Relaxed structures from a DFT study of Mg on W's site at the top of the slip by 1/2[11-1] on (112) in W (Im-3m)

They can include metastable forms and reference structures, such as a clean host or a free molecule. Learned potentials proposed many of the starting structures, and made any amorphous part.

A guest at one site (MgW101), relaxed in r2SCAN with the slip held:
102
Lattice="0 -8.9631 0 8.2331 4.4815 0 0.6495 -2.2408 22.1807" pbc="T T T"
W 0.915 -6.723 0.549
W 3.659 -6.722 0.549
W 0.916 -2.241 0.548
W 3.659 -2.242 0.549
W 6.402 -2.241 0.547
W 6.404 2.241 0.548
W 1.828 -4.482 1.841
W 4.575 -4.482 1.843
W 7.317 -4.482 1.842
W 1.831 -0.001 1.844
W 4.573 0.001 1.842
W 7.319 0 1.842
W 2.745 -6.723 3.137
W 2.745 -2.24 3.136
W 5.488 -2.238 3.136
W 8.233 -2.242 3.133
W 5.488 2.238 3.136
W 8.233 2.241 3.133
W 0.913 -8.963 4.427
W 0.915 -4.482 4.43
W 3.658 -4.482 4.423
W 6.406 -4.481 4.435
W 3.658 0 4.429
W 6.403 0 4.427
W 1.829 -6.719 5.723
W 4.576 -6.721 5.726
W 1.828 -2.244 5.723
W 4.575 -2.242 5.725
W 7.317 -2.246 5.718
W 7.318 2.246 5.718
W 2.748 -4.481 7.001
W 5.462 -4.48 6.998
W 8.244 -4.481 7.028
W 2.751 -0.001 6.996
W 5.498 -0.001 6.996
W 8.23 0 6.997
W 3.652 -6.753 8.324
W 0.915 -6.691 8.313
W 0.914 -2.271 8.313
W 3.648 -2.211 8.324
W 6.413 -2.248 8.298
W 6.412 2.248 8.296
Mg 1.836 -8.962 9.581
W 1.847 -4.483 9.566
W 4.559 -4.481 9.595
W 7.206 -4.481 9.582
W 4.693 -0.001 9.574
W 7.303 0 9.597
W 1.55 -6.706 11.087
W 4.3 -6.704 11.109
W 1.55 -2.26 11.085
W 4.306 -2.258 11.109
W 7.07 -2.245 11.096
W 7.075 2.246 11.096
W 2.472 -8.964 12.384
W 2.484 -4.481 12.387
W 5.225 -4.482 12.392
W 7.969 -4.482 12.393
W 5.212 0 12.366
W 7.979 0.001 12.387
W 0.649 -6.719 13.687
W 3.394 -6.721 13.689
W 6.137 -6.725 13.684
W 0.649 -2.244 13.688
W 3.395 -2.242 13.688
W 6.138 -2.238 13.685
W 1.564 -8.963 14.963
W 1.564 -4.481 14.965
W 4.311 -4.482 14.966
W 7.053 -4.481 14.967
W 4.309 0 14.957
W 7.05 0 14.96
W 2.479 -6.722 16.261
W 5.224 -6.721 16.261
W 2.48 -2.241 16.26
W 5.223 -2.241 16.26
W 7.968 -2.241 16.261
W 7.968 2.24 16.261
W 0.65 -8.963 17.553
W 3.394 -8.963 17.552
W 0.649 -4.481 17.552
W 3.393 -4.481 17.553
W 6.139 -4.482 17.555
W 6.139 0 17.553
W 1.563 -6.722 18.847
W 4.309 -6.723 18.847
W 7.054 -6.722 18.849
W 1.564 -2.241 18.847
W 4.309 -2.24 18.847
W 7.053 -2.241 18.848
W 2.479 -8.962 20.14
W 2.479 -4.481 20.14
W 5.223 -4.482 20.139
W 7.968 -4.482 20.141
W 5.224 0.001 20.14
W 7.968 0 20.14
W 0.65 -6.722 21.434
W 3.394 -6.722 21.435
W 6.138 -6.723 21.434
W 0.651 -2.241 21.436
W 3.393 -2.24 21.435
W 6.138 -2.241 21.436

A guest at one site (MgW101), relaxed in r2SCAN with the slip held:
102
Lattice="0 -8.9631 0 8.2331 4.4815 0 0.6495 -2.2408 22.1807" pbc="T T T"
W 0.917 -6.723 0.549
W 3.659 -6.723 0.546
W 0.913 -2.24 0.548
W 3.66 -2.24 0.548
W 6.401 -2.241 0.546
W 6.405 2.241 0.549
W 1.831 -4.482 1.841
W 4.573 -4.484 1.839
W 7.319 -4.481 1.839
W 1.83 0 1.841
W 4.573 0.003 1.839
W 7.319 -0.001 1.839
W 2.741 -6.722 3.138
W 2.745 -2.241 3.131
W 5.495 -2.241 3.137
W 8.229 -2.241 3.13
W 5.489 2.241 3.134
W 8.234 2.24 3.137
W 0.914 -8.969 4.425
W 0.914 -4.475 4.425
W 3.663 -4.477 4.422
W 6.4 -4.478 4.422
W 3.664 -0.004 4.422
W 6.399 -0.004 4.422
W 1.834 -6.723 5.693
W 4.573 -6.722 5.721
W 1.837 -2.24 5.719
W 4.559 -2.241 5.716
W 7.336 -2.241 5.747
W 7.306 2.241 5.717
W 2.741 -4.505 7.009
W 5.494 -4.478 6.993
W 8.231 -4.507 6.994
W 2.741 0.023 7.009
W 5.495 -0.004 6.994
W 8.231 0.026 6.994
Mg 0.912 -6.723 8.333
W 3.712 -6.721 8.308
W 0.916 -2.24 8.296
W 3.671 -2.242 8.295
W 6.343 -2.24 8.298
W 6.401 2.24 8.307
W 1.857 -9.023 9.619
W 4.552 -4.475 9.603
W 1.856 -4.425 9.62
W 7.313 -4.449 9.564
W 4.556 -0.003 9.603
W 7.31 -0.033 9.566
W 1.575 -6.723 11.076
W 4.311 -6.722 11.106
W 1.563 -2.241 11.125
W 4.297 -2.239 11.099
W 7.033 -2.24 11.111
W 7.074 2.239 11.077
W 2.477 -8.959 12.391
W 2.479 -4.486 12.389
W 5.225 -4.488 12.395
W 7.967 -4.48 12.385
W 5.225 0.007 12.395
W 7.967 0 12.387
W 0.65 -6.722 13.68
W 3.392 -6.723 13.68
W 6.143 -6.722 13.681
W 0.649 -2.242 13.694
W 3.394 -2.241 13.69
W 6.135 -2.24 13.687
W 1.563 -8.961 14.967
W 1.563 -4.484 14.969
W 4.31 -4.481 14.967
W 7.054 -4.482 14.967
W 4.309 0.001 14.967
W 7.053 0 14.968
W 2.479 -6.722 16.258
W 5.223 -6.722 16.258
W 2.48 -2.24 16.261
W 5.224 -2.242 16.26
W 7.968 -2.241 16.257
W 7.967 2.241 16.26
W 0.649 -8.963 17.554
W 3.395 -8.963 17.555
W 0.649 -4.482 17.554
W 3.394 -4.482 17.555
W 6.138 -4.482 17.554
W 6.138 0.001 17.554
W 1.564 -6.722 18.846
W 4.308 -6.722 18.847
W 7.053 -6.723 18.846
W 1.565 -2.241 18.846
W 4.309 -2.241 18.847
W 7.053 -2.24 18.847
W 2.478 -8.963 20.14
W 2.479 -4.482 20.141
W 5.223 -4.482 20.14
W 7.969 -4.482 20.142
W 5.223 0 20.143
W 7.968 0 20.141
W 0.649 -6.722 21.435
W 3.394 -6.721 21.433
W 6.139 -6.722 21.433
W 0.65 -2.241 21.434
W 3.394 -2.242 21.432
W 6.138 -2.241 21.433

A guest at one site (MgW101), relaxed in r2SCAN with the slip held:
102
Lattice="0 -8.9631 0 8.2331 4.4815 0 0.6495 -2.2408 22.1807" pbc="T T T"
W 0.915 -6.722 0.546
W 3.66 -6.722 0.548
W 0.915 -2.24 0.546
W 3.66 -2.241 0.548
W 6.402 -2.238 0.546
W 6.402 2.237 0.546
W 1.829 -4.482 1.842
W 4.575 -4.482 1.839
W 7.323 -4.481 1.846
W 1.826 0 1.834
W 4.572 0 1.844
W 7.319 0 1.843
W 2.744 -6.718 3.129
W 2.744 -2.246 3.129
W 5.494 -2.246 3.13
W 8.228 -2.245 3.126
W 5.494 2.246 3.13
W 8.228 2.245 3.126
W 0.908 -4.481 4.425
W 3.666 -4.481 4.422
W 6.385 -4.481 4.428
W 3.667 0 4.389
W 6.406 0 4.425
W 0.924 -8.964 4.451
W 1.825 -6.683 5.702
W 4.57 -6.746 5.735
W 1.826 -2.279 5.701
W 4.569 -2.218 5.734
W 7.327 -2.244 5.718
W 7.326 2.244 5.718
W 2.745 -4.482 7.003
W 5.492 -4.481 7.004
W 8.19 -4.481 6.995
Mg 2.743 0 6.996
W 5.534 0 7.006
W 8.227 0 7.011
W 0.921 -6.746 8.282
W 3.661 -6.693 8.328
W 3.662 -2.269 8.327
W 0.919 -2.218 8.284
W 6.396 -2.239 8.314
W 6.397 2.24 8.314
W 1.821 -8.961 9.61
W 1.826 -4.483 9.593
W 4.588 -4.481 9.597
W 7.329 -4.48 9.599
W 4.542 -0.002 9.558
W 7.337 -0.001 9.597
W 1.562 -6.723 11.096
W 4.313 -6.733 11.102
W 1.566 -2.242 11.097
W 4.316 -2.23 11.103
W 7.048 -2.241 11.108
W 7.046 2.243 11.105
W 2.473 -8.964 12.388
W 2.484 -4.482 12.38
W 5.222 -4.482 12.394
W 7.969 -4.482 12.392
W 5.222 0.001 12.382
W 7.969 0 12.389
W 0.649 -6.721 13.688
W 3.393 -6.722 13.685
W 6.138 -6.723 13.69
W 0.649 -2.242 13.686
W 3.395 -2.24 13.685
W 6.138 -2.241 13.69
W 1.564 -8.963 14.967
W 1.566 -4.481 14.966
W 4.309 -4.481 14.967
W 7.053 -4.482 14.966
W 4.308 0 14.967
W 7.052 0.001 14.965
W 2.478 -6.722 16.26
W 5.223 -6.722 16.26
W 2.478 -2.242 16.261
W 5.224 -2.24 16.261
W 7.968 -2.241 16.262
W 7.969 2.24 16.262
W 0.65 -8.963 17.554
W 3.394 -8.962 17.553
W 0.65 -4.482 17.552
W 3.394 -4.482 17.553
W 6.138 -4.482 17.554
W 6.138 0.001 17.554
W 1.565 -6.722 18.847
W 4.308 -6.723 18.848
W 7.053 -6.723 18.846
W 1.565 -2.241 18.848
W 4.308 -2.241 18.847
W 7.052 -2.24 18.848
W 2.479 -8.964 20.141
W 2.479 -4.481 20.14
W 5.223 -4.483 20.139
W 7.968 -4.482 20.14
W 5.223 0.001 20.139
W 7.968 0.001 20.14
W 0.65 -6.722 21.435
W 3.393 -6.722 21.435
W 6.138 -6.722 21.436
W 0.647 -2.241 21.434
W 3.396 -2.241 21.436
W 6.139 -2.241 21.434

A guest at one site (MgW101), relaxed in r2SCAN with the slip held:
102
Lattice="0 -8.9631 0 8.2331 4.4815 0 0.6495 -2.2408 22.1807" pbc="T T T"
W 0.915 -2.241 0.548
W 3.67 -2.241 0.54
W 6.363 -2.241 0.547
Mg 0.915 -6.722 0.55
W 3.7 -6.723 0.55
W 6.392 2.241 0.557
W 4.562 -4.482 1.848
W 7.324 -4.458 1.829
W 4.563 0.001 1.848
W 7.325 -0.024 1.828
W 1.835 -4.444 1.858
W 1.835 -0.038 1.858
W 2.73 -6.722 3.112
W 2.75 -2.24 3.135
W 5.487 -2.241 3.136
W 5.508 2.241 3.136
W 8.228 2.24 3.139
W 8.229 -2.24 3.172
W 0.915 -8.968 4.432
W 0.915 -4.476 4.432
W 3.664 -4.486 4.434
W 6.399 -4.487 4.432
W 3.664 0.004 4.434
W 6.399 0.005 4.432
W 1.835 -6.723 5.729
W 4.569 -6.722 5.718
W 1.83 -2.241 5.72
W 4.574 -2.241 5.719
W 7.319 -2.241 5.718
W 7.317 2.241 5.724
W 2.744 -4.482 7.002
W 5.489 -4.478 7.004
W 8.232 -4.481 7.002
W 2.744 0 7.003
W 5.489 -0.003 7.004
W 8.233 -0.001 7.002
W 0.915 -6.723 8.296
W 3.664 -6.722 8.301
W 0.913 -2.241 8.301
W 3.656 -2.241 8.303
W 6.403 -2.24 8.304
W 6.403 2.24 8.299
W 1.83 -8.961 9.588
W 1.829 -4.482 9.589
W 4.572 -4.481 9.59
W 7.319 -4.483 9.593
W 4.577 -0.002 9.592
W 7.317 0.001 9.59
W 1.561 -6.721 11.098
W 4.306 -6.72 11.097
W 1.567 -2.241 11.096
W 4.311 -2.242 11.096
W 7.051 -2.239 11.099
W 7.056 2.239 11.097
W 2.48 -8.963 12.384
W 2.478 -4.481 12.387
W 5.225 -4.482 12.385
W 7.968 -4.482 12.387
W 5.221 0 12.389
W 7.969 0.001 12.389
W 0.649 -6.723 13.686
W 3.394 -6.721 13.684
W 6.138 -6.722 13.685
W 0.65 -2.24 13.685
W 3.394 -2.243 13.684
W 6.138 -2.24 13.685
W 1.567 -8.963 14.967
W 1.563 -4.482 14.966
W 4.309 -4.482 14.967
W 7.051 -4.481 14.966
W 4.309 0 14.964
W 7.053 0 14.966
W 2.48 -6.722 16.261
W 5.222 -6.725 16.259
W 2.48 -2.241 16.261
W 5.222 -2.238 16.26
W 7.968 -2.242 16.259
W 7.969 2.242 16.259
W 0.645 -8.963 17.547
W 3.392 -8.963 17.557
W 0.649 -4.481 17.556
W 3.395 -4.482 17.552
W 6.143 -4.482 17.558
W 6.139 0 17.557
W 1.564 -6.716 18.844
W 4.314 -6.718 18.843
W 7.048 -6.717 18.841
W 1.564 -2.247 18.844
W 4.314 -2.245 18.843
W 7.048 -2.245 18.842
W 2.482 -8.963 20.104
W 2.486 -4.481 20.137
W 5.205 -4.481 20.142
W 5.225 0 20.139
W 7.962 0 20.142
W 7.981 -4.481 20.164
W 0.645 -6.686 21.419
W 3.388 -6.746 21.447
W 6.149 -6.722 21.428
W 0.646 -2.277 21.418
W 3.387 -2.217 21.448
W 6.149 -2.241 21.428

A guest at one site (MgW101), relaxed in r2SCAN with the slip held:
102
Lattice="0 -8.9631 0 8.2331 4.4815 0 0.6495 -2.2408 22.1807" pbc="T T T"
W 6.41 -2.216 0.535
W 6.411 2.217 0.535
W 0.92 -6.759 0.564
W 3.648 -6.721 0.555
W 0.919 -2.205 0.565
W 3.648 -2.242 0.555
W 1.817 -4.482 1.818
W 4.594 -4.481 1.841
W 7.312 -4.482 1.845
W 1.835 0 1.84
W 4.572 0 1.843
W 7.314 0 1.878
W 2.749 -6.718 3.141
W 2.749 -2.246 3.141
W 5.484 -2.247 3.139
W 8.233 -2.247 3.138
W 5.483 2.246 3.138
W 8.234 2.247 3.139
W 0.916 -8.963 4.426
W 0.919 -4.482 4.434
W 3.654 -4.481 4.423
W 6.402 -4.481 4.429
W 3.659 0 4.425
W 6.406 0 4.424
W 1.829 -6.721 5.723
W 4.575 -6.725 5.724
W 1.829 -2.242 5.723
W 4.575 -2.238 5.724
W 7.318 -2.241 5.723
W 7.318 2.241 5.722
W 2.747 -4.482 7.001
W 5.489 -4.481 7.001
W 8.234 -4.482 7.002
W 2.744 0 7.003
W 5.489 0 7.003
W 8.23 0 7
W 0.915 -6.723 8.301
W 3.66 -6.722 8.304
W 0.916 -2.241 8.301
W 3.658 -2.241 8.303
W 6.403 -2.242 8.304
W 6.404 2.243 8.304
W 1.831 -8.963 9.589
W 1.828 -4.482 9.59
W 4.57 -4.48 9.591
W 7.318 -4.482 9.59
W 4.577 -0.001 9.588
W 7.32 0.001 9.59
W 1.562 -6.723 11.098
W 4.306 -6.721 11.101
W 1.564 -2.241 11.098
W 4.313 -2.242 11.098
W 7.055 -2.24 11.099
W 7.052 2.241 11.099
W 2.479 -8.966 12.385
W 2.479 -4.48 12.384
W 5.225 -4.481 12.385
W 7.967 -4.481 12.387
W 5.223 -0.001 12.385
W 7.968 0 12.387
W 0.652 -6.722 13.688
W 3.394 -6.723 13.685
W 6.139 -6.722 13.686
W 0.649 -2.241 13.686
W 3.394 -2.241 13.687
W 6.136 -2.24 13.687
W 1.565 -8.963 14.966
W 1.565 -4.481 14.966
W 4.308 -4.485 14.965
W 7.053 -4.481 14.965
W 4.308 0.003 14.965
W 7.053 -0.001 14.965
W 2.477 -6.722 16.264
W 5.224 -6.722 16.264
W 2.48 -2.241 16.259
W 5.229 -2.241 16.265
W 7.964 -2.241 16.254
W 7.967 2.241 16.262
W 0.648 -8.97 17.55
W 3.399 -8.968 17.55
W 0.649 -4.476 17.55
W 3.399 -4.476 17.55
W 6.134 -4.477 17.547
W 6.133 -0.005 17.548
W 1.569 -6.722 18.81
W 4.311 -6.723 18.845
W 7.048 -6.723 18.848
W 1.57 -2.241 18.843
W 4.289 -2.241 18.847
W 7.066 -2.24 18.87
W 5.235 -4.481 20.133
W 7.964 -4.518 20.123
W 5.234 -0.001 20.134
W 7.962 0.037 20.124
W 2.472 -8.939 20.153
W 2.473 -4.506 20.153
Mg 0.649 -6.722 21.434
W 3.435 -6.722 21.435
W 6.127 -6.722 21.443
W 0.649 -2.241 21.434
W 3.405 -2.241 21.426
W 6.097 -2.241 21.434
